Relaxed structures: P63/mmc Nb2AlC(0001) on P-4m2 InGaAs2(100) [zincblende (110)]

12 cells of Nb2AlC(0001) on 4 of InGaAs2(100), with [11-20] along [001]; the film is strained by +2.6% and −4.3% in the plane and +0.9% along its normal. The learned potential PET-MAD placed the film on the substrate, for up to three pairs of terminations. DFT then relaxed up to 6 Å on each side of the interface, with the rest of the substrate held and the rest of the film rigid, and the same atoms of each slab alone.

The interface (24 Al, 48 As, 24 C, 24 Ga, 24 In and 48 Nb atoms), relaxed in r2SCAN+rVV10:
192
Lattice="0 5.929 0 -16.5147 0 0 0 0 50.4" pbc="T T F"
As -14.456 4.101 6.726
As -10.328 4.101 6.726
As -6.199 4.101 6.726
As -2.07 4.101 6.726
In -12.392 5.509 7.364
In -8.263 5.509 7.364
In -4.135 5.509 7.364
In -0.006 5.509 7.364
Ga -14.449 2.978 8.926
Ga -10.32 2.978 8.926
Ga -6.192 2.978 8.926
Ga -2.063 2.978 8.926
As -12.386 1.605 8.972
As -8.257 1.605 8.972
As -4.128 1.605 8.972
As 0 1.605 8.972
As -14.45 4.307 11.041
As -10.321 4.307 11.041
As -6.192 4.307 11.041
As -2.064 4.307 11.041
In -12.385 5.923 11.064
In -8.256 5.923 11.064
In -4.128 5.923 11.064
In 0.001 5.923 11.064
As -12.386 1.602 13.114
As -8.257 1.602 13.114
As -4.129 1.602 13.114
As 0 1.602 13.114
Ga -14.45 2.965 13.114
Ga -10.322 2.965 13.114
Ga -6.193 2.965 13.114
Ga -2.064 2.965 13.114
In -12.386 0 15.178
In -8.257 0 15.178
In -4.129 0 15.178
In 0 0 15.178
As -14.45 4.327 15.178
As -10.322 4.327 15.178
As -6.193 4.327 15.178
As -2.064 4.327 15.178
As -12.386 1.602 17.242
As -8.257 1.602 17.242
As -4.129 1.602 17.242
As 0 1.602 17.242
Ga -14.45 2.965 17.242
Ga -10.322 2.965 17.242
Ga -6.193 2.965 17.242
Ga -2.064 2.965 17.242
In -12.386 0 19.307
In -8.257 0 19.307
In -4.129 0 19.307
In 0 0 19.307
As -14.45 4.327 19.307
As -10.322 4.327 19.307
As -6.193 4.327 19.307
As -2.064 4.327 19.307
As -12.386 1.602 21.371
As -8.257 1.602 21.371
As -4.129 1.602 21.371
As 0 1.602 21.371
Ga -14.45 2.965 21.371
Ga -10.322 2.965 21.371
Ga -6.193 2.965 21.371
Ga -2.064 2.965 21.371
In -12.386 0 23.435
In -8.257 0 23.435
In -4.129 0 23.435
In 0 0 23.435
As -14.45 4.327 23.435
As -10.322 4.327 23.435
As -6.193 4.327 23.435
As -2.064 4.327 23.435
As -12.34 1.672 25.435
Ga -14.451 2.892 25.429
As -8.218 1.62 25.526
As -0.007 1.554 25.538
Ga -2.108 2.899 25.46
Ga -10.249 2.986 25.484
Ga -6.175 2.998 25.512
As -4.157 1.552 25.563
As -10.325 4.466 27.445
In -12.483 5.913 27.351
As -14.376 4.143 27.498
As -2.074 4.224 27.512
As -6.224 4.435 27.549
In -16.452 5.733 27.493
In -4.065 0.003 27.719
In -8.283 0.145 27.693
Ga -6.268 3.351 29.7
Ga -1.858 3.472 29.834
Ga -13.571 3.777 29.832
Ga -10.518 3.921 29.783
As -12.871 0.527 29.913
As -4.394 1.591 29.863
As -8.432 1.674 29.863
As -0.206 0.418 29.98
Nb -14.776 0.242 31.863
Nb -9.215 0.233 31.931
Nb -6.503 1.735 31.876
Nb -12.004 1.764 31.948
Nb -9.237 3.195 31.946
Nb -3.764 3.244 31.932
Nb -12.007 4.723 31.918
Nb -3.782 0.217 31.975
Nb -0.985 1.77 31.971
Nb -6.507 4.707 32.026
Nb -1.005 4.751 31.962
Nb -14.81 3.235 32.074
C -11.067 0.274 33.159
C -5.55 0.269 33.2
C -0.064 0.281 33.224
C -13.802 1.736 33.165
C -8.315 1.714 33.201
C -2.836 1.733 33.156
C -11.047 3.24 33.201
C -5.577 3.214 33.189
C -0.096 3.246 33.242
C -13.823 4.71 33.193
C -8.311 4.689 33.197
C -2.81 4.694 33.224
Nb -12.876 0.265 34.447
Nb -7.383 0.255 34.465
Nb -1.895 0.269 34.465
Nb -15.642 1.74 34.473
Nb -10.14 1.732 34.451
Nb -4.629 1.743 34.462
Nb -12.876 3.231 34.46
Nb -7.389 3.208 34.459
Nb -1.899 3.22 34.466
Nb -15.641 4.72 34.475
Nb -10.136 4.713 34.45
Nb -4.633 4.693 34.471
Al -14.67 0.259 36.712
Al -9.165 0.259 36.712
Al -3.66 0.259 36.712
Al -11.917 1.742 36.712
Al -6.412 1.742 36.712
Al -0.907 1.742 36.712
Al -14.67 3.224 36.712
Al -9.165 3.224 36.712
Al -3.66 3.224 36.712
Al -11.917 4.706 36.712
Al -6.412 4.706 36.712
Al -0.907 4.706 36.712
Nb -12.856 0.259 38.959
Nb -7.351 0.259 38.959
Nb -1.846 0.259 38.959
Nb -15.608 1.741 38.959
Nb -10.104 1.741 38.959
Nb -4.599 1.741 38.959
Nb -12.856 3.224 38.959
Nb -7.351 3.224 38.959
Nb -1.846 3.224 38.959
Nb -15.608 4.706 38.959
Nb -10.104 4.706 38.959
Nb -4.599 4.706 38.959
C -11.036 0.257 40.224
C -5.531 0.257 40.224
C -0.026 0.257 40.224
C -13.788 1.739 40.224
C -8.283 1.739 40.224
C -2.778 1.739 40.224
C -11.036 3.221 40.224
C -5.531 3.221 40.224
C -0.026 3.221 40.224
C -13.788 4.704 40.224
C -8.283 4.704 40.224
C -2.778 4.704 40.224
Nb -14.722 0.257 41.471
Nb -9.217 0.257 41.471
Nb -3.712 0.257 41.471
Nb -11.97 1.739 41.471
Nb -6.465 1.739 41.471
Nb -0.96 1.739 41.471
Nb -14.722 3.221 41.471
Nb -9.217 3.221 41.471
Nb -3.712 3.221 41.471
Nb -11.97 4.703 41.471
Nb -6.465 4.703 41.471
Nb -0.96 4.703 41.471
Al -12.905 0.259 43.71
Al -7.399 0.259 43.71
Al -1.895 0.259 43.71
Al -15.657 1.742 43.71
Al -10.152 1.742 43.71
Al -4.647 1.742 43.71
Al -12.905 3.224 43.71
Al -7.399 3.224 43.71
Al -1.895 3.224 43.71
Al -15.657 4.706 43.71
Al -10.152 4.706 43.71
Al -4.647 4.706 43.71

The strained slab of P63/mmc Nb2AlC(0001) alone (24 Al, 24 C and 48 Nb atoms), relaxed in r2SCAN+rVV10:
96
Lattice="0 5.929 0 -16.5147 0 0 0 0 25.6" pbc="T T F"
Nb -14.768 0.246 6.931
Nb -9.263 0.246 6.933
Nb -3.759 0.246 6.933
Nb -12.016 1.728 6.933
Nb -6.511 1.728 6.931
Nb -1.006 1.728 6.932
Nb -14.769 3.21 6.932
Nb -9.264 3.21 6.932
Nb -3.758 3.21 6.932
Nb -12.016 4.693 6.932
Nb -6.511 4.692 6.932
Nb -1.006 4.692 6.932
C -11.084 0.246 8.131
C -5.579 0.246 8.131
C -0.073 0.246 8.131
C -13.836 1.728 8.131
C -8.331 1.728 8.131
C -2.826 1.728 8.131
C -11.084 3.21 8.132
C -5.579 3.21 8.131
C -0.073 3.21 8.131
C -13.836 4.692 8.131
C -8.331 4.692 8.131
C -2.827 4.692 8.131
Nb -12.905 0.246 9.402
Nb -7.399 0.246 9.402
Nb -1.894 0.246 9.402
Nb -15.657 1.728 9.402
Nb -10.152 1.728 9.402
Nb -4.647 1.728 9.402
Nb -12.904 3.21 9.402
Nb -7.399 3.21 9.402
Nb -1.894 3.21 9.402
Nb -15.657 4.693 9.402
Nb -10.152 4.692 9.402
Nb -4.647 4.693 9.402
Al -14.686 0.246 11.657
Al -9.181 0.246 11.657
Al -3.677 0.246 11.657
Al -11.934 1.728 11.657
Al -6.429 1.728 11.657
Al -0.924 1.728 11.657
Al -14.686 3.21 11.657
Al -9.181 3.21 11.657
Al -3.677 3.21 11.657
Al -11.934 4.692 11.657
Al -6.429 4.692 11.657
Al -0.924 4.692 11.657
Nb -12.873 0.245 13.904
Nb -7.368 0.245 13.904
Nb -1.863 0.245 13.904
Nb -15.625 1.728 13.904
Nb -10.12 1.728 13.904
Nb -4.615 1.728 13.904
Nb -12.873 3.21 13.904
Nb -7.368 3.21 13.904
Nb -1.863 3.21 13.904
Nb -15.625 4.692 13.904
Nb -10.12 4.692 13.904
Nb -4.615 4.692 13.904
C -11.052 0.243 15.169
C -5.548 0.243 15.169
C -0.043 0.243 15.169
C -13.805 1.726 15.169
C -8.3 1.726 15.169
C -2.795 1.726 15.169
C -11.052 3.208 15.169
C -5.548 3.208 15.169
C -0.043 3.208 15.169
C -13.805 4.69 15.169
C -8.3 4.69 15.169
C -2.795 4.69 15.169
Nb -14.739 0.243 16.416
Nb -9.234 0.243 16.416
Nb -3.729 0.243 16.416
Nb -11.986 1.725 16.416
Nb -6.481 1.725 16.416
Nb -0.976 1.725 16.416
Nb -14.739 3.207 16.416
Nb -9.234 3.207 16.416
Nb -3.729 3.207 16.416
Nb -11.986 4.69 16.416
Nb -6.481 4.69 16.416
Nb -0.976 4.69 16.416
Al -12.921 0.246 18.655
Al -7.416 0.246 18.655
Al -1.911 0.246 18.655
Al -15.674 1.728 18.655
Al -10.169 1.728 18.655
Al -4.664 1.728 18.655
Al -12.921 3.21 18.655
Al -7.416 3.21 18.655
Al -1.911 3.21 18.655
Al -15.674 4.692 18.655
Al -10.169 4.692 18.655
Al -4.664 4.692 18.655

The interface (24 Al, 48 As, 24 C, 24 Ga, 24 In and 48 Nb atoms), relaxed in r2SCAN+rVV10:
192
Lattice="0 5.929 0 -16.5147 0 0 0 0 50.4" pbc="T T F"
As -12.39 1.472 6.601
As -8.261 1.472 6.601
As -4.133 1.472 6.601
As -0.004 1.472 6.601
Ga -14.454 2.571 7.369
Ga -10.325 2.571 7.369
Ga -6.197 2.571 7.369
Ga -2.068 2.571 7.369
In -12.385 0.029 8.835
In -8.256 0.029 8.835
In -4.128 0.029 8.835
In 0.001 0.029 8.835
As -14.451 4.346 9.03
As -10.323 4.346 9.03
As -6.194 4.346 9.03
As -2.065 4.346 9.03
As -16.513 1.565 11.006
As -12.384 1.565 11.006
As -8.255 1.565 11.006
As -4.127 1.565 11.006
Ga -14.449 2.944 11.072
Ga -10.32 2.944 11.072
Ga -6.191 2.944 11.072
Ga -2.063 2.944 11.072
In -12.386 0 13.107
In -8.257 0 13.107
In -4.129 0 13.107
In 0 0 13.107
As -14.45 4.327 13.107
As -10.322 4.327 13.107
As -6.193 4.327 13.107
As -2.064 4.327 13.107
As -12.386 1.602 15.171
As -8.257 1.602 15.171
As -4.129 1.602 15.171
As 0 1.602 15.171
Ga -14.45 2.965 15.171
Ga -10.322 2.965 15.171
Ga -6.193 2.965 15.171
Ga -2.064 2.965 15.171
In -12.386 0 17.236
In -8.257 0 17.236
In -4.129 0 17.236
In 0 0 17.236
As -14.45 4.327 17.236
As -10.322 4.327 17.236
As -6.193 4.327 17.236
As -2.064 4.327 17.236
As -12.386 1.602 19.3
As -8.257 1.602 19.3
As -4.129 1.602 19.3
As 0 1.602 19.3
Ga -14.45 2.965 19.3
Ga -10.322 2.965 19.3
Ga -6.193 2.965 19.3
Ga -2.064 2.965 19.3
In -12.386 0 21.364
In -8.257 0 21.364
In -4.129 0 21.364
In 0 0 21.364
As -14.45 4.327 21.364
As -10.322 4.327 21.364
As -6.193 4.327 21.364
As -2.064 4.327 21.364
As -12.386 1.602 23.429
As -8.257 1.602 23.429
As -4.129 1.602 23.429
As 0 1.602 23.429
Ga -14.45 2.965 23.429
Ga -10.322 2.965 23.429
Ga -6.193 2.965 23.429
Ga -2.064 2.965 23.429
In -16.471 5.802 25.38
In -12.392 5.88 25.45
In -8.254 0.067 25.531
As -2.087 4.35 25.479
As -10.295 4.361 25.476
As -6.237 4.351 25.515
In -4.173 5.918 25.472
As -14.419 4.234 25.566
As -0.018 1.456 27.399
As -4.159 1.723 27.42
As -12.301 1.548 27.496
Ga -1.993 2.898 27.473
As -8.223 1.721 27.581
Ga -14.445 2.765 27.627
Ga -10.305 3.044 27.558
Ga -6.167 3.163 27.705
In -12.458 0.314 29.758
In -8.733 0.477 29.768
In -0.61 0.6 29.77
In -4.051 0.779 29.774
As -10.193 4.162 29.851
As -1.765 3.245 29.983
As -6.062 4.255 30.008
As -14.382 3.167 30.08
Nb -16.288 2.974 31.97
Nb -8.005 4.454 31.961
Nb -13.569 1.509 32.098
Nb -2.512 1.526 32.061
Nb -5.308 2.929 32.093
Nb -10.735 2.959 32.087
Nb -13.546 4.491 32.094
Nb -2.494 4.47 32.089
Nb -10.776 5.905 32.078
Nb -5.311 5.92 32.104
Nb -8.04 1.497 32.236
Nb -16.292 0.015 32.271
C -12.575 0.023 33.347
C -4.326 1.471 33.343
C -12.587 2.987 33.286
C -7.069 2.999 33.346
C -1.597 2.995 33.343
C -15.325 4.433 33.345
C -9.844 4.436 33.326
C -4.346 4.438 33.289
C -7.105 5.916 33.346
C -1.594 0.028 33.36
C -15.354 1.522 33.354
C -9.85 1.471 33.351
Nb -14.393 0.021 34.624
Nb -3.41 0.003 34.598
Nb -11.658 1.497 34.6
Nb -6.145 1.479 34.62
Nb -0.658 1.52 34.619
Nb -14.402 2.979 34.604
Nb -8.902 2.981 34.603
Nb -3.421 2.979 34.591
Nb -11.668 4.446 34.594
Nb -6.155 4.452 34.608
Nb -0.651 4.451 34.619
Nb -8.915 5.913 34.609
Al -16.19 0.01 36.856
Al -10.685 0.01 36.856
Al -5.18 0.01 36.856
Al -13.437 1.492 36.856
Al -7.932 1.492 36.856
Al -2.428 1.492 36.856
Al -16.19 2.975 36.856
Al -10.685 2.975 36.856
Al -5.18 2.975 36.856
Al -13.437 4.457 36.856
Al -7.932 4.457 36.856
Al -2.428 4.457 36.856
Nb -14.376 0.01 39.103
Nb -8.871 0.01 39.103
Nb -3.366 0.01 39.103
Nb -11.624 1.492 39.103
Nb -6.119 1.492 39.103
Nb -0.614 1.492 39.103
Nb -14.376 2.974 39.103
Nb -8.871 2.974 39.103
Nb -3.366 2.974 39.103
Nb -11.624 4.457 39.103
Nb -6.119 4.457 39.103
Nb -0.614 4.457 39.103
C -12.556 0.008 40.368
C -7.051 0.008 40.368
C -1.546 0.008 40.368
C -15.308 1.49 40.368
C -9.803 1.49 40.368
C -4.298 1.49 40.368
C -12.556 2.972 40.368
C -7.051 2.972 40.368
C -1.546 2.972 40.368
C -15.308 4.455 40.368
C -9.803 4.455 40.368
C -4.298 4.455 40.368
Nb -16.242 0.007 41.616
Nb -10.737 0.007 41.616
Nb -5.232 0.007 41.616
Nb -13.49 1.49 41.616
Nb -7.985 1.49 41.616
Nb -2.48 1.49 41.616
Nb -16.242 2.972 41.616
Nb -10.737 2.972 41.616
Nb -5.232 2.972 41.616
Nb -13.49 4.454 41.616
Nb -7.985 4.454 41.616
Nb -2.48 4.454 41.616
Al -14.425 0.01 43.854
Al -8.92 0.01 43.854
Al -3.415 0.01 43.854
Al -11.672 1.492 43.854
Al -6.167 1.492 43.854
Al -0.662 1.492 43.854
Al -14.425 2.975 43.854
Al -8.92 2.975 43.854
Al -3.415 2.975 43.854
Al -11.672 4.457 43.854
Al -6.167 4.457 43.854
Al -0.662 4.457 43.854
